Relaxed point defects in Mn9Fe4Ga11 (Cmmm)

Each is one defect in a periodic cell, named by the atoms that it adds and removes. Nearby atoms may have rearranged, and its site needn't be the most stable one. Unless it was free, the lattice is the bulk crystal's, which may come from another functional.

One Fe vacancy (Fe15Ga44Mn36, net moment 18.1 μB), relaxed in r2SCAN:
95
Lattice="0 0 -10.8776 6.2338 -9.8901 0 0 -19.7803 0" pbc="T T T"
Ga 6.16 -27.204 -9.476
Ga 3.458 -23.393 -9.53
Ga 6.231 -23.412 -9.523
Ga 6.214 -19.81 -9.51
Ga 3.426 -16.251 -9.54
Ga 6.209 -16.2 -9.519
Ga 2.7 -13.572 -9.521
Ga 6.206 -12.379 -9.544
Ga 3.039 -9.912 -9.503
Ga 2.685 -6.255 -9.523
Ga 3.36 -19.812 -9.43
Mn 5.97 -9.923 -8.56
Mn 4.83 -25.274 -8.163
Fe 2.113 -21.631 -8.163
Mn 4.854 -14.315 -8.174
Mn 1.399 -11.67 -8.163
Mn 1.386 -8.153 -8.161
Mn 4.815 -21.606 -8.137
Mn 4.804 -18.01 -8.144
Mn 1.347 -15.442 -8.147
Fe 4.044 -11.815 -8.146
Fe 3.995 -7.971 -8.143
Mn 1.342 -4.365 -8.149
Fe 2.141 -17.944 -8.045
Ga 6.195 -27.352 -6.795
Ga 3.481 -23.431 -6.792
Ga 6.228 -23.421 -6.8
Ga 3.244 -19.822 -6.754
Ga 6.214 -19.81 -6.796
Ga 6.212 -16.185 -6.801
Ga 3.503 -16.144 -6.798
Ga 2.719 -13.54 -6.813
Ga 6.209 -12.291 -6.816
Ga 2.987 -9.915 -6.809
Ga 2.69 -6.255 -6.795
Mn 4.863 -25.339 -5.439
Fe 2.176 -21.729 -5.439
Mn 4.843 -21.588 -5.439
Mn 0.36 -19.846 -5.439
Mn 4.812 -18.035 -5.439
Fe 2.193 -17.857 -5.439
Mn 1.354 -15.407 -5.439
Mn 4.854 -14.252 -5.439
Fe 4.067 -11.774 -5.439
Mn 1.412 -11.688 -5.439
Mn 1.392 -8.141 -5.439
Fe 4.026 -8.026 -5.439
Mn 1.317 -4.411 -5.439
Ga 6.195 -27.352 -4.084
Ga 3.481 -23.431 -4.087
Ga 6.228 -23.421 -4.079
Ga 3.244 -19.822 -4.125
Ga 6.214 -19.81 -4.083
Ga 6.212 -16.185 -4.078
Ga 3.503 -16.144 -4.08
Ga 2.719 -13.54 -4.065
Ga 6.209 -12.291 -4.063
Ga 2.987 -9.915 -4.07
Ga 2.69 -6.255 -4.084
Fe 2.141 -17.944 -2.834
Mn 4.83 -25.274 -2.716
Fe 2.113 -21.631 -2.716
Mn 4.815 -21.606 -2.742
Mn 4.804 -18.01 -2.735
Mn 1.347 -15.442 -2.732
Mn 4.854 -14.315 -2.705
Fe 4.044 -11.815 -2.733
Mn 1.399 -11.67 -2.716
Mn 1.386 -8.153 -2.718
Fe 3.995 -7.971 -2.736
Mn 1.342 -4.365 -2.73
Mn 5.97 -9.923 -2.318
Ga 6.16 -27.204 -1.403
Ga 6.231 -23.412 -1.356
Ga 3.36 -19.812 -1.449
Ga 6.214 -19.81 -1.369
Ga 6.209 -16.2 -1.359
Ga 2.7 -13.572 -1.358
Ga 3.039 -9.912 -1.375
Ga 2.685 -6.255 -1.356
Ga 3.458 -23.393 -1.349
Ga 3.426 -16.251 -1.339
Ga 6.206 -12.379 -1.335
Mn 4.838 -25.26 -0.001
Fe 2.097 -21.558 -0.001
Mn 4.807 -21.573 -0.001
Mn 1.555 -18.732 -0.001
Mn 4.772 -18.055 -0.001
Mn 1.338 -15.495 -0.001
Mn 4.832 -14.336 -0.001
Fe 4.051 -11.813 -0.001
Mn 1.42 -11.66 -0.001
Mn 1.402 -8.167 -0.001
Fe 4.043 -7.997 -0.001
Mn 1.326 -4.406 -0.001

One Mn vacancy (Fe16Ga44Mn35, net moment 11.5 μB), relaxed in r2SCAN:
95
Lattice="0 0 -10.8776 6.2338 -9.8901 0 0 -19.7803 0" pbc="T T T"
Mn 4.879 -25.255 -10.873
Fe 2.155 -21.666 -10.871
Mn 4.808 -21.521 -10.873
Mn 4.818 -18.035 -10.872
Fe 2.169 -17.871 -10.874
Mn 1.389 -15.357 -10.871
Mn 4.878 -14.289 -10.871
Fe 4.108 -11.766 -10.875
Mn 1.451 -11.637 -10.873
Mn 1.447 -8.135 -10.873
Fe 4.099 -7.989 -10.874
Mn 1.388 -4.407 -10.873
Ga 3.518 -23.404 -9.509
Ga 3.189 -19.779 -9.5
Ga 0.019 -17.311 -9.526
Ga 3.528 -16.14 -9.513
Ga 0.014 -13.468 -9.512
Ga 2.751 -13.505 -9.509
Ga 0.022 -9.89 -9.513
Ga 3.058 -9.888 -9.501
Ga 0.015 -6.301 -9.513
Ga 2.746 -6.258 -9.509
Ga 0.013 -2.493 -9.535
Mn 0.129 -19.815 -8.531
Mn 4.829 -21.52 -8.156
Mn 4.831 -18.027 -8.154
Fe 2.187 -17.862 -8.153
Mn 1.385 -15.372 -8.151
Fe 4.109 -11.765 -8.151
Mn 1.37 -4.394 -8.154
Mn 4.889 -25.278 -8.147
Fe 2.165 -21.668 -8.149
Mn 4.883 -14.277 -8.144
Mn 1.445 -11.634 -8.146
Mn 1.446 -8.14 -8.15
Fe 4.098 -7.996 -8.141
Ga 3.512 -23.392 -6.802
Ga 3.231 -19.778 -6.798
Ga 0.016 -17.422 -6.802
Ga 3.523 -16.141 -6.791
Ga 0.014 -13.477 -6.795
Ga 2.745 -13.515 -6.789
Ga 0.009 -9.888 -6.791
Ga 3.061 -9.891 -6.775
Ga 0.018 -6.294 -6.795
Ga 2.734 -6.241 -6.799
Ga 0.014 -2.407 -6.81
Mn 4.875 -25.259 -5.434
Fe 2.152 -21.646 -5.432
Mn 4.822 -21.538 -5.434
Mn 4.826 -18.015 -5.434
Fe 2.175 -17.89 -5.436
Mn 1.366 -15.405 -5.433
Mn 4.904 -14.287 -5.432
Fe 4.075 -11.808 -5.437
Mn 1.422 -11.637 -5.433
Mn 5.977 -9.938 -5.43
Mn 1.427 -8.135 -5.434
Fe 4.055 -7.943 -5.435
Mn 1.384 -4.367 -5.435
Ga 3.511 -23.391 -4.065
Ga 3.233 -19.778 -4.071
Ga 0.016 -17.421 -4.066
Ga 3.523 -16.141 -4.076
Ga 0.014 -13.477 -4.072
Ga 2.746 -13.515 -4.078
Ga 0.009 -9.888 -4.077
Ga 3.062 -9.891 -4.094
Ga 0.018 -6.294 -4.072
Ga 2.733 -6.241 -4.07
Ga 0.014 -2.408 -4.057
Mn 4.888 -25.276 -2.721
Fe 2.163 -21.665 -2.715
Mn 4.829 -21.52 -2.712
Mn 4.83 -18.027 -2.713
Fe 2.186 -17.864 -2.72
Mn 1.385 -15.372 -2.715
Mn 4.883 -14.277 -2.72
Fe 4.108 -11.766 -2.72
Mn 1.445 -11.634 -2.721
Mn 1.446 -8.14 -2.718
Fe 4.098 -7.995 -2.729
Mn 1.371 -4.393 -2.716
Mn 0.115 -19.815 -2.325
Ga 3.518 -23.403 -1.359
Ga 3.19 -19.778 -1.367
Ga 3.528 -16.141 -1.354
Ga 0.014 -13.468 -1.355
Ga 2.75 -13.506 -1.358
Ga 0.022 -9.89 -1.354
Ga 3.058 -9.888 -1.368
Ga 0.015 -6.301 -1.355
Ga 2.745 -6.257 -1.359
Ga 0.019 -17.308 -1.343
Ga 0.013 -2.495 -1.331

One Ga vacancy (Fe16Ga43Mn36, net moment 15.5 μB), relaxed in r2SCAN:
95
Lattice="0 0 -10.8776 6.2338 -9.8901 0 0 -19.7803 0" pbc="T T T"
Mn 1.321 -15.33 -10.874
Mn 4.801 -14.268 -10.863
Fe 2.118 -21.563 -10.826
Mn 0.296 -19.775 -10.241
Fe 3.277 -19.77 -9.565
Ga 6.183 -27.139 -9.511
Ga 3.431 -23.328 -9.501
Ga 6.189 -23.335 -9.514
Ga 6.153 -19.751 -9.527
Ga 3.443 -16.161 -9.51
Ga 6.182 -16.165 -9.529
Ga 2.683 -13.49 -9.511
Ga 6.134 -12.389 -9.52
Ga 2.989 -9.859 -9.534
Ga 2.679 -6.223 -9.537
Mn 4.8 -25.211 -8.164
Mn 4.769 -21.467 -8.165
Mn 4.757 -17.992 -8.153
Fe 2.071 -17.936 -8.185
Fe 4.04 -11.739 -8.175
Mn 1.39 -11.605 -8.16
Mn 1.381 -8.105 -8.169
Fe 4.031 -7.96 -8.162
Mn 1.3 -4.419 -8.18
Mn 1.95 -21.452 -8.139
Mn 1.317 -15.361 -8.144
Mn 4.804 -14.283 -8.139
Ga 6.182 -27.183 -6.806
Ga 3.419 -23.329 -6.814
Ga 6.179 -23.336 -6.805
Ga 3.217 -19.731 -6.795
Ga 6.199 -19.743 -6.796
Ga 6.182 -16.162 -6.795
Ga 3.452 -16.132 -6.806
Ga 2.68 -13.482 -6.798
Ga 6.146 -12.375 -6.772
Ga 2.979 -9.86 -6.794
Ga 2.684 -6.229 -6.805
Mn 0.254 -19.794 -5.824
Mn 4.821 -25.249 -5.451
Mn 1.303 -4.377 -5.472
Mn 4.775 -21.499 -5.44
Mn 4.778 -17.983 -5.433
Fe 2.139 -17.817 -5.44
Mn 1.324 -15.336 -5.425
Mn 4.806 -14.247 -5.41
Fe 4.027 -11.735 -5.445
Mn 1.372 -11.62 -5.431
Mn 1.383 -8.101 -5.44
Fe 4.035 -7.974 -5.437
Fe 2.116 -21.64 -5.294
Ga 6.186 -27.298 -4.088
Ga 3.445 -23.37 -4.091
Ga 6.18 -23.345 -4.084
Ga 3.173 -19.735 -4.073
Ga 6.18 -19.744 -4.08
Ga 3.464 -16.103 -4.067
Ga 6.189 -16.143 -4.077
Ga 2.679 -13.487 -4.067
Ga 6.184 -12.248 -4.074
Ga 2.985 -9.856 -4.066
Ga 2.671 -6.213 -4.093
Fe 4 -11.769 -2.752
Mn 4.804 -25.227 -2.729
Fe 2.094 -21.6 -2.656
Mn 4.756 -21.516 -2.742
Mn 4.765 -17.98 -2.718
Fe 2.113 -17.859 -2.735
Mn 1.295 -15.377 -2.712
Mn 4.848 -14.237 -2.694
Mn 1.348 -11.611 -2.719
Mn 5.899 -9.904 -2.653
Mn 1.362 -8.101 -2.722
Fe 3.99 -7.915 -2.721
Mn 1.325 -4.326 -2.75
Ga 6.184 -27.272 -1.354
Ga 6.182 -23.343 -1.363
Ga 6.178 -19.746 -1.366
Ga 3.46 -16.108 -1.363
Ga 6.194 -16.144 -1.362
Ga 2.682 -13.484 -1.369
Ga 2.996 -9.86 -1.39
Ga 2.668 -6.208 -1.359
Ga 3.437 -23.354 -1.344
Ga 3.212 -19.73 -1.312
Ga 6.185 -12.256 -1.328
Fe 2.124 -17.835 -0.052
Mn 4.817 -25.229 -0.009
Mn 4.79 -21.508 -0.015
Mn 4.781 -17.971 -0.007
Fe 4.029 -11.738 -0.03
Mn 1.386 -11.615 -0.006
Mn 1.388 -8.116 -0.009
Fe 4.041 -7.967 -0.011
Mn 1.294 -4.353 -0.025
